Relaxed crystal structures

PdSiSe3 (C2/m), relaxed in r2SCAN+rVV10:
{"group": "C2/m", "cell": {"a": 14.609, "b": 3.579, "c": 9.484, "beta": 105.62}, "sites": [["Pd", "4i", 0.1099, 0, 0.4716], ["Si", "4i", 0.4145, 0, 0.1965], ["Se", "4i", 0.1286, 0, 0.9604], ["Se", "4i", 0.3211, 0, 0.3549], ["Se", "4i", 0.4241, 0, 0.7116]]}
